Relaxed structures from a DFT study of the Si vacancy at the Si core of the Lomer edge dislocation in SiC (F-43m)

They can include metastable forms and reference structures, such as a clean host or a free molecule. Learned potentials proposed many of the starting structures, and made any amorphous part.

The defect in the dipole's cell (C280Si279, charge +2), relaxed in r2SCAN:
559
Lattice="15.3561 -15.482 -1.5404 15.3562 15.482 1.5401 0 0 12.3218" pbc="T T T"
Si 15.318 -13.82 -0.001
C 13.92 -12.653 -0.001
C 16.98 -12.728 -0.005
Si 15.746 -9.398 -0.005
Si 18.834 -9.448 -0.012
Si 12.733 -9.32 -0.001
Si 9.727 -9.216 0.004
C 20.431 -8.352 -0.008
C 14.27 -8.263 -0.004
C 17.315 -8.311 -0.008
C 8.184 -8.201 0.007
C 11.261 -8.205 0
Si 6.645 -5.198 0.027
Si 9.701 -5.153 -0.005
Si 12.705 -5.056 -0.012
Si 15.716 -4.986 -0.004
Si 18.81 -4.945 -0.004
Si 21.961 -4.874 -0.003
Si 25.121 -4.873 -0.003
C 8.148 -4.164 0.011
C 5.198 -4.068 0.033
C 11.149 -4.029 -0.023
C 14.136 -3.898 -0.005
C 17.197 -3.857 -0.003
C 20.329 -3.788 -0.002
C 26.754 -3.788 -0.001
C 23.542 -3.69 -0.002
Si 9.318 -1.041 -0.019
Si 4.194 -0.68 0.006
Si 12.172 -0.67 -0.001
Si 1.141 -0.581 0.003
Si 15.231 -0.58 -0.001
Si 18.343 -0.516 0
Si 28.742 -0.515 0.001
Si 21.545 -0.366 0.001
Si 25.54 -0.366 0.001
Si 7.043 -1.05 0.124
C 15.071 -14.904 1.54
Si 14.073 -11.563 1.539
Si 17.124 -11.631 1.535
C 18.766 -10.568 1.53
C 15.665 -10.49 1.537
C 12.674 -10.373 1.541
Si 11.262 -7.183 1.538
Si 14.277 -7.191 1.534
Si 17.322 -7.195 1.535
Si 20.431 -7.198 1.534
Si 23.541 -7.198 1.535
C 9.718 -6.166 1.539
C 12.76 -6.106 1.53
C 15.778 -6.082 1.535
C 18.86 -6.073 1.536
C 21.984 -6.032 1.536
Si 11.11 -3.01 1.533
Si 14.029 -2.819 1.538
Si 17.086 -2.757 1.539
Si 20.249 -2.665 1.539
Si 26.832 -2.664 1.54
Si 23.54 -2.535 1.539
C 9.579 -2.043 1.524
C 3.934 -1.76 1.542
C 12.426 -1.753 1.536
C 15.449 -1.667 1.538
C 18.548 -1.611 1.539
C 28.534 -1.611 1.54
C 21.766 -1.481 1.54
C 25.318 -1.48 1.54
Si 6.271 1.441 1.54
Si 10.127 1.447 1.538
Si 3.055 1.594 1.535
Si 13.318 1.603 1.538
Si 16.41 1.662 1.54
Si 19.434 1.754 1.542
Si 27.651 1.756 1.541
Si 22.253 2.081 1.544
Si 24.832 2.081 1.543
C 8.181 2.41 1.532
C 4.802 2.637 1.52
C 11.582 2.659 1.534
C 14.753 2.76 1.538
C 17.809 2.828 1.542
C 20.698 3.043 1.545
C 26.387 3.045 1.542
C 23.543 3.318 1.545
Si 6.622 5.956 1.532
Si 9.75 5.957 1.534
Si 12.901 6.044 1.537
Si 15.982 6.085 1.541
Si 18.991 6.155 1.545
Si 22 6.264 1.547
C 8.186 7.117 1.534
C 11.298 7.134 1.536
C 14.418 7.18 1.539
C 17.457 7.219 1.543
C 20.459 7.269 1.549
Si 18.999 10.402 1.55
Si 12.914 10.537 1.539
Si 16.005 10.493 1.541
C 14.53 11.625 1.54
C 17.588 11.578 1.543
Si 8.187 -7.197 1.551
C 6.639 -6.192 1.562
Si 8.182 -3.191 1.566
Si 5.23 -3.033 1.578
C 6.755 -2.07 1.588
Si 15.314 -13.818 3.079
C 13.917 -12.651 3.081
C 16.973 -12.723 3.078
Si 15.745 -9.396 3.078
Si 18.833 -9.446 3.075
Si 12.732 -9.317 3.081
Si 9.728 -9.213 3.087
C 14.27 -8.26 3.078
C 17.314 -8.31 3.078
C 20.43 -8.35 3.075
C 8.186 -8.199 3.092
C 11.261 -8.2 3.083
Si 6.645 -5.175 3.099
Si 9.723 -5.166 3.088
Si 12.727 -5.069 3.076
Si 15.726 -4.989 3.077
Si 18.815 -4.946 3.077
Si 21.962 -4.874 3.077
Si 25.119 -4.874 3.078
C 8.18 -4.182 3.099
C 5.177 -4.067 3.108
C 11.184 -4.053 3.074
C 14.154 -3.904 3.077
C 17.206 -3.859 3.078
C 20.333 -3.789 3.078
C 26.75 -3.788 3.079
C 23.541 -3.69 3.079
Si 7.042 -1.028 3.115
Si 9.337 -1.034 3.075
Si 4.174 -0.675 3.08
Si 12.196 -0.673 3.077
Si 1.123 -0.582 3.081
Si 15.245 -0.581 3.079
Si 18.35 -0.516 3.08
Si 28.732 -0.515 3.081
Si 21.547 -0.366 3.081
Si 25.537 -0.366 3.081
C 5.905 0.379 3.072
C 10.467 0.383 3.072
C 2.805 0.517 3.078
C 13.568 0.52 3.077
C 16.657 0.577 3.08
C 19.756 0.671 3.082
C 27.329 0.672 3.081
C 22.724 1.065 3.083
C 24.361 1.066 3.083
Si 8.185 3.595 3.072
Si 4.917 3.764 3.067
Si 11.464 3.77 3.074
Si 14.605 3.854 3.079
Si 17.654 3.915 3.083
Si 20.606 4.093 3.085
Si 26.478 4.096 3.083
Si 23.542 4.281 3.085
C 6.597 4.79 3.071
C 9.774 4.789 3.073
C 12.967 4.926 3.076
C 16.065 4.996 3.082
C 19.052 5.105 3.086
C 22.011 5.265 3.088
C 25.072 5.267 3.085
Si 11.295 8.285 3.077
Si 14.406 8.291 3.08
Si 17.444 8.283 3.086
Si 20.455 8.28 3.093
C 12.867 9.411 3.079
C 15.949 9.402 3.081
C 18.96 9.363 3.091
C 9.742 9.452 3.077
Si 14.636 12.725 3.082
Si 17.688 12.66 3.086
C 16.273 13.813 3.081
C 15.074 -14.904 4.62
Si 14.075 -11.563 4.622
Si 17.129 -11.634 4.62
C 18.772 -10.573 4.624
C 15.668 -10.491 4.621
C 12.676 -10.372 4.623
Si 8.185 -7.19 4.632
Si 11.265 -7.184 4.628
Si 14.281 -7.193 4.621
Si 17.323 -7.194 4.619
Si 20.432 -7.197 4.616
Si 23.542 -7.197 4.615
C 6.639 -6.177 4.64
C 9.723 -6.167 4.635
C 12.766 -6.111 4.622
C 15.781 -6.082 4.619
C 18.862 -6.073 4.618
C 21.985 -6.031 4.617
Si 8.189 -3.177 4.632
Si 5.245 -3.017 4.64
Si 11.124 -3.015 4.616
Si 14.037 -2.82 4.618
Si 17.091 -2.758 4.619
Si 20.251 -2.665 4.619
Si 26.831 -2.665 4.62
Si 23.541 -2.535 4.619
C 6.769 -2.053 4.647
C 9.601 -2.049 4.61
C 3.935 -1.756 4.621
C 12.438 -1.754 4.616
C 15.456 -1.668 4.619
C 18.552 -1.611 4.62
C 28.532 -1.611 4.621
C 21.767 -1.481 4.621
C 25.317 -1.48 4.621
Si 10.141 1.448 4.609
Si 6.251 1.46 4.599
Si 3.049 1.603 4.616
Si 13.325 1.604 4.616
Si 16.414 1.662 4.62
Si 19.435 1.755 4.623
Si 27.649 1.757 4.621
Si 22.254 2.081 4.624
Si 24.832 2.082 4.623
C 8.181 2.419 4.609
C 4.789 2.657 4.613
C 11.589 2.663 4.614
C 14.758 2.762 4.619
C 17.811 2.829 4.623
C 20.699 3.044 4.625
C 26.386 3.046 4.623
C 23.543 3.319 4.625
Si 6.621 5.96 4.611
Si 9.751 5.959 4.613
Si 12.901 6.045 4.618
Si 15.983 6.087 4.624
Si 18.991 6.156 4.629
Si 22.001 6.266 4.629
C 8.185 7.118 4.614
C 11.298 7.135 4.617
C 14.418 7.181 4.62
C 17.458 7.221 4.629
C 20.459 7.27 4.634
Si 18.992 10.403 4.636
Si 12.91 10.536 4.62
Si 15.998 10.492 4.623
C 14.52 11.623 4.621
C 17.571 11.575 4.624
Si 7.07 -0.991 6.125
Si 9.351 -1.03 6.137
C 10.471 0.39 6.15
Si 8.188 3.607 6.14
Si 15.327 -13.821 6.16
C 13.926 -12.654 6.162
C 16.993 -12.733 6.162
Si 15.747 -9.397 6.161
Si 18.834 -9.444 6.16
Si 12.733 -9.318 6.165
Si 9.728 -9.215 6.166
C 14.272 -8.262 6.162
C 17.315 -8.308 6.16
C 20.432 -8.35 6.157
C 8.186 -8.201 6.169
C 11.261 -8.201 6.169
Si 6.648 -5.166 6.178
Si 9.714 -5.152 6.176
Si 12.722 -5.065 6.163
Si 15.724 -4.988 6.159
Si 18.814 -4.945 6.159
Si 21.962 -4.874 6.158
Si 25.12 -4.873 6.159
C 8.167 -4.154 6.186
C 5.206 -4.026 6.202
C 11.177 -4.044 6.166
C 14.15 -3.902 6.16
C 17.205 -3.858 6.16
C 20.333 -3.789 6.159
C 26.751 -3.788 6.16
C 23.542 -3.69 6.159
Si 4.175 -0.672 6.152
Si 12.197 -0.67 6.153
Si 1.127 -0.582 6.159
Si 15.244 -0.58 6.158
Si 18.349 -0.516 6.16
Si 28.735 -0.515 6.16
Si 21.547 -0.366 6.161
Si 25.538 -0.366 6.161
C 5.915 0.387 6.15
C 2.81 0.519 6.157
C 13.568 0.522 6.157
C 16.656 0.577 6.16
C 19.756 0.671 6.162
C 27.331 0.672 6.162
C 22.724 1.065 6.163
C 24.362 1.065 6.163
Si 4.928 3.761 6.153
Si 11.464 3.77 6.154
Si 14.604 3.854 6.161
Si 17.654 3.914 6.164
Si 20.607 4.093 6.166
Si 26.479 4.095 6.164
Si 23.544 4.281 6.165
C 6.6 4.793 6.152
C 9.775 4.793 6.153
C 12.967 4.926 6.159
C 16.065 4.995 6.164
C 19.051 5.103 6.167
C 22.012 5.263 6.168
C 25.074 5.265 6.166
Si 11.295 8.285 6.158
Si 14.406 8.291 6.161
Si 17.447 8.288 6.172
Si 20.458 8.288 6.174
C 12.866 9.41 6.16
C 15.947 9.401 6.164
C 18.963 9.372 6.183
C 9.742 9.452 6.158
Si 14.634 12.724 6.161
Si 17.687 12.66 6.162
C 16.271 13.813 6.161
Si 6.336 1.468 7.635
C 15.102 -14.908 7.702
Si 14.079 -11.565 7.701
Si 17.136 -11.635 7.7
C 18.779 -10.575 7.698
C 15.673 -10.493 7.7
C 12.678 -10.376 7.703
Si 8.184 -7.197 7.709
Si 11.259 -7.18 7.71
Si 14.277 -7.192 7.702
Si 17.321 -7.192 7.699
Si 20.432 -7.197 7.697
Si 23.542 -7.197 7.697
C 6.639 -6.187 7.708
C 9.71 -6.159 7.718
C 12.76 -6.109 7.704
C 15.777 -6.08 7.701
C 18.86 -6.072 7.699
C 21.985 -6.03 7.698
Si 8.18 -3.151 7.717
Si 5.27 -2.961 7.731
Si 11.098 -2.997 7.702
Si 14.023 -2.816 7.698
Si 17.084 -2.756 7.699
Si 20.248 -2.664 7.7
Si 26.834 -2.664 7.7
Si 23.541 -2.535 7.7
C 9.567 -2.016 7.701
C 3.934 -1.754 7.692
C 12.417 -1.748 7.696
C 15.444 -1.666 7.699
C 18.546 -1.611 7.701
C 28.538 -1.61 7.701
C 21.765 -1.481 7.701
C 25.32 -1.48 7.701
Si 10.118 1.457 7.681
Si 3.074 1.589 7.701
Si 13.312 1.604 7.696
Si 16.407 1.662 7.701
Si 19.433 1.754 7.703
Si 27.655 1.756 7.702
Si 22.254 2.08 7.704
Si 24.834 2.081 7.704
C 8.183 2.422 7.677
C 4.828 2.62 7.715
C 11.577 2.66 7.695
C 14.75 2.758 7.701
C 17.808 2.827 7.704
C 20.698 3.042 7.705
C 26.39 3.044 7.704
C 23.544 3.317 7.705
Si 6.624 5.96 7.694
Si 9.751 5.959 7.694
Si 12.901 6.045 7.699
Si 15.983 6.087 7.705
Si 18.991 6.155 7.707
Si 22.001 6.264 7.708
C 8.187 7.119 7.696
C 11.298 7.134 7.698
C 14.418 7.181 7.702
C 17.459 7.221 7.711
C 20.46 7.268 7.71
Si 19.009 10.423 7.723
Si 12.912 10.537 7.701
Si 16.002 10.493 7.702
C 14.523 11.624 7.702
C 17.576 11.578 7.704
C 6.807 -1.904 7.841
C 7.127 -0.845 8.807
Si 15.331 -13.821 9.241
C 13.929 -12.655 9.241
C 16.999 -12.736 9.236
Si 15.748 -9.397 9.239
Si 18.835 -9.446 9.235
Si 12.734 -9.32 9.242
Si 9.727 -9.217 9.246
C 20.433 -8.351 9.236
C 14.271 -8.263 9.241
C 17.315 -8.309 9.238
C 8.184 -8.203 9.248
C 11.261 -8.205 9.245
Si 6.647 -5.189 9.243
Si 12.708 -5.061 9.242
Si 15.715 -4.985 9.24
Si 18.811 -4.944 9.239
Si 21.961 -4.873 9.239
Si 25.122 -4.873 9.239
C 11.155 -4.039 9.238
C 14.135 -3.898 9.239
C 17.197 -3.856 9.24
C 20.33 -3.788 9.24
C 26.755 -3.787 9.241
C 23.542 -3.69 9.24
Si 9.142 -0.991 9.172
Si 4.253 -0.707 9.219
Si 12.135 -0.671 9.23
Si 1.161 -0.586 9.239
Si 15.22 -0.58 9.238
Si 18.34 -0.516 9.241
Si 28.749 -0.516 9.241
Si 21.545 -0.367 9.242
Si 25.542 -0.367 9.242
C 6.133 0.137 9.204
C 10.341 0.389 9.227
C 2.878 0.5 9.242
C 13.52 0.52 9.238
C 16.638 0.577 9.241
C 19.749 0.67 9.243
C 27.342 0.672 9.242
C 22.724 1.064 9.244
C 24.365 1.064 9.244
Si 8.19 3.601 9.23
Si 4.935 3.755 9.238
Si 11.461 3.768 9.236
Si 14.601 3.852 9.241
Si 17.652 3.913 9.244
Si 20.606 4.091 9.246
Si 26.481 4.094 9.244
Si 23.544 4.279 9.245
C 6.606 4.789 9.234
C 9.774 4.789 9.234
C 12.964 4.924 9.239
C 16.063 4.993 9.244
C 19.051 5.102 9.246
C 22.012 5.262 9.247
C 25.074 5.263 9.246
Si 11.296 8.285 9.239
Si 14.408 8.292 9.242
Si 20.458 8.282 9.249
C 12.869 9.411 9.241
C 15.953 9.404 9.245
C 9.744 9.452 9.239
Si 14.641 12.725 9.241
Si 17.693 12.659 9.238
C 16.281 13.814 9.241
Si 9.694 -5.143 9.26
C 8.132 -4.138 9.266
C 5.227 -4.027 9.26
Si 17.45 8.29 9.25
C 18.971 9.376 9.258
C 9.428 -1.996 10.722
Si 6.36 1.394 10.741
C 4.852 2.592 10.745
C 15.083 -14.908 10.78
Si 14.078 -11.565 10.78
Si 17.134 -11.637 10.774
C 18.781 -10.583 10.765
C 15.672 -10.494 10.777
C 12.677 -10.376 10.782
Si 8.182 -7.198 10.788
Si 11.259 -7.185 10.783
Si 14.275 -7.192 10.779
Si 17.32 -7.192 10.777
Si 20.431 -7.197 10.776
Si 23.542 -7.197 10.777
C 6.636 -6.184 10.792
C 9.713 -6.169 10.785
C 12.757 -6.109 10.778
C 15.775 -6.08 10.778
C 18.859 -6.072 10.778
C 21.984 -6.031 10.778
Si 8.019 -3.137 10.82
Si 5.362 -3.047 10.834
Si 11.023 -2.986 10.753
Si 13.995 -2.816 10.778
Si 17.073 -2.756 10.779
Si 20.245 -2.665 10.78
Si 26.84 -2.665 10.781
Si 23.541 -2.536 10.781
C 4.079 -1.754 10.785
C 12.357 -1.744 10.775
C 15.42 -1.664 10.779
C 18.537 -1.61 10.781
C 28.555 -1.609 10.781
C 21.763 -1.481 10.782
C 25.325 -1.48 10.782
Si 10.101 1.459 10.772
Si 3.084 1.586 10.775
Si 13.305 1.605 10.778
Si 16.404 1.662 10.781
Si 19.432 1.754 10.783
Si 27.657 1.756 10.782
Si 22.254 2.08 10.785
Si 24.834 2.08 10.784
C 8.201 2.405 10.773
C 11.572 2.655 10.774
C 14.746 2.757 10.779
C 17.806 2.826 10.783
C 20.698 3.042 10.785
C 26.391 3.043 10.784
C 23.544 3.317 10.785
Si 6.625 5.958 10.775
Si 9.75 5.957 10.777
Si 12.901 6.044 10.779
Si 15.982 6.085 10.783
Si 18.991 6.154 10.787
Si 22 6.262 10.787
C 8.187 7.118 10.777
C 11.298 7.134 10.778
C 14.418 7.18 10.781
C 17.458 7.219 10.786
C 20.46 7.267 10.789
Si 19.013 10.421 10.797
Si 12.916 10.537 10.781
Si 16.009 10.494 10.785
C 14.533 11.626 10.782
C 17.593 11.583 10.784
C 5.919 0.327 12.275
C 10.425 0.389 12.312
C 2.822 0.507 12.317
C 13.547 0.521 12.318
C 16.646 0.576 12.321
C 19.752 0.67 12.323
C 27.335 0.671 12.322
C 22.724 1.064 12.325
C 24.363 1.065 12.324
Si 8.188 3.595 12.317
Si 4.938 3.74 12.298
Si 11.46 3.767 12.316
Si 14.602 3.852 12.32
Si 17.652 3.914 12.324
Si 20.606 4.092 12.326
Si 26.48 4.094 12.324
Si 23.543 4.28 12.326
C 6.604 4.784 12.311
C 9.774 4.788 12.316
C 12.964 4.923 12.318
C 16.063 4.993 12.322
C 19.051 5.103 12.326
C 22.011 5.263 12.328
C 25.073 5.264 12.326
Si 11.296 8.285 12.319
Si 14.407 8.291 12.321
Si 17.447 8.285 12.325
Si 20.457 8.28 12.33
C 12.869 9.411 12.32
C 15.952 9.403 12.323
C 18.966 9.37 12.328
C 9.743 9.452 12.319
Si 17.743 12.648 12.325
Si 14.659 12.723 12.322
C 16.331 13.815 12.323
